Relaxed structures: GaAs/In0.25Al0.75As on GaAs(110)

Each layer is strained to the substrate's lattice, and an alloy is one quasirandom cell.

A superlattice of the two layers (Al24As64Ga32In8), relaxed in r2SCAN:
128
Lattice="7.9917 0 0 0 11.302 0 0 0 32.5167" pbc="T T T"
Ga 0 0.023 0.982
Ga 3.996 0.025 0.958
As 1.999 4.241 0.966
As 5.993 4.251 0.984
Ga 0.002 5.663 0.963
Ga 3.994 5.663 0.97
As 1.998 9.913 0.988
As 5.995 9.913 0.954
As -0.001 1.438 2.974
As 3.997 1.435 2.964
Ga 1.999 2.849 2.976
Ga 5.993 2.851 2.984
As 0.001 7.084 2.961
As 3.995 7.083 2.965
Ga 1.999 8.5 2.98
Ga 5.993 8.499 2.958
Ga -0.001 0.022 4.967
Ga 3.997 0.022 4.966
As 1.999 4.263 4.971
As 5.994 4.264 4.976
Ga 0 5.677 4.967
Ga 3.996 5.677 4.967
As 1.998 9.911 4.975
As 5.994 9.907 4.965
As 0 1.437 6.961
As 3.997 1.434 6.97
Ga 1.999 2.85 6.969
Ga 5.994 2.85 6.969
As 0.001 7.086 6.972
As 3.996 7.086 6.967
Ga 1.999 8.499 6.97
Ga 5.994 8.499 6.97
Ga -0.001 0.021 8.953
Ga 3.997 0.022 8.974
As 1.999 4.262 8.969
As 5.993 4.263 8.965
Ga 0 5.676 8.976
Ga 3.997 5.678 8.969
As 1.998 9.914 8.963
As 5.995 9.909 8.974
As -0.001 1.427 10.948
As 3.997 1.428 10.981
Ga 1.998 2.84 10.961
Ga 5.995 2.842 10.954
As 0.002 7.087 10.981
As 3.995 7.098 10.964
Ga 1.997 8.507 10.961
Ga 5.996 8.505 10.985
Ga 0.001 0.024 12.949
As 5.988 4.267 12.936
Ga 3.995 5.667 12.945
Ga 3.996 0.024 12.994
As 2.006 4.256 12.954
Ga 0.003 5.666 12.98
As 1.998 9.911 12.963
As 5.995 9.911 12.999
As 7.988 1.502 14.89
Ga 5.978 2.864 14.928
Ga 2.011 8.453 14.924
As 4.007 1.419 15.019
Ga 2.018 2.861 14.961
As 3.996 7.041 14.961
As 0.001 7.069 14.992
Ga 5.981 8.454 14.975
As 1.998 4.303 16.944
As 5.995 4.275 16.918
As 2.089 9.831 16.913
Al 4.009 5.672 17
Al 7.979 5.676 17.012
Al 4.018 11.265 17.009
In 7.962 11.28 16.992
As 5.896 9.735 17.056
As 3.994 1.195 19.113
In 2.023 2.858 19.117
In 5.969 2.857 19.11
As 4.087 6.914 19.122
As 7.9 6.939 19.121
Al 5.98 8.428 19.139
In 2.01 8.458 19.119
As 0 1.288 19.215
Al 4.006 5.67 21.221
Al 7.979 5.667 21.223
As 5.992 9.823 21.193
Al 4.014 11.266 21.222
Al 7.971 11.263 21.231
As 2.007 4.307 21.277
As 5.982 4.287 21.283
As 1.998 9.911 21.289
As 7.983 1.481 23.145
As 4.009 1.394 23.237
Al 2.018 2.836 23.225
Al 5.977 2.836 23.226
As 3.996 7.049 23.232
As 7.99 7.07 23.239
Al 2.009 8.443 23.227
Al 5.981 8.447 23.229
As 1.998 4.283 25.202
As 5.994 4.262 25.198
As 2.089 9.829 25.202
Al 4.007 5.66 25.259
Al 7.98 5.664 25.254
As 5.897 9.74 25.296
Al 4.016 11.266 25.252
In 7.966 11.288 25.275
As 3.995 1.206 27.35
In 2.025 2.868 27.391
In 5.968 2.867 27.401
As 4.089 6.903 27.381
As 7.899 6.936 27.357
In 2.011 8.449 27.398
Al 5.978 8.424 27.372
As 0.001 1.3 27.499
As 5.992 9.822 29.415
Al 4.016 11.267 29.45
Al 4.009 5.683 29.498
Al 7.977 5.681 29.467
Al 7.97 11.263 29.507
As 2.002 4.32 29.552
As 5.989 4.291 29.58
As 1.999 9.915 29.556
As 4.002 1.415 31.441
As 7.985 1.414 31.482
Al 1.998 2.823 31.482
Al 5.994 2.823 31.518
As 0 7.088 31.477
As 3.996 7.097 31.494
Al 1.997 8.487 31.523
Al 5.995 8.489 31.474
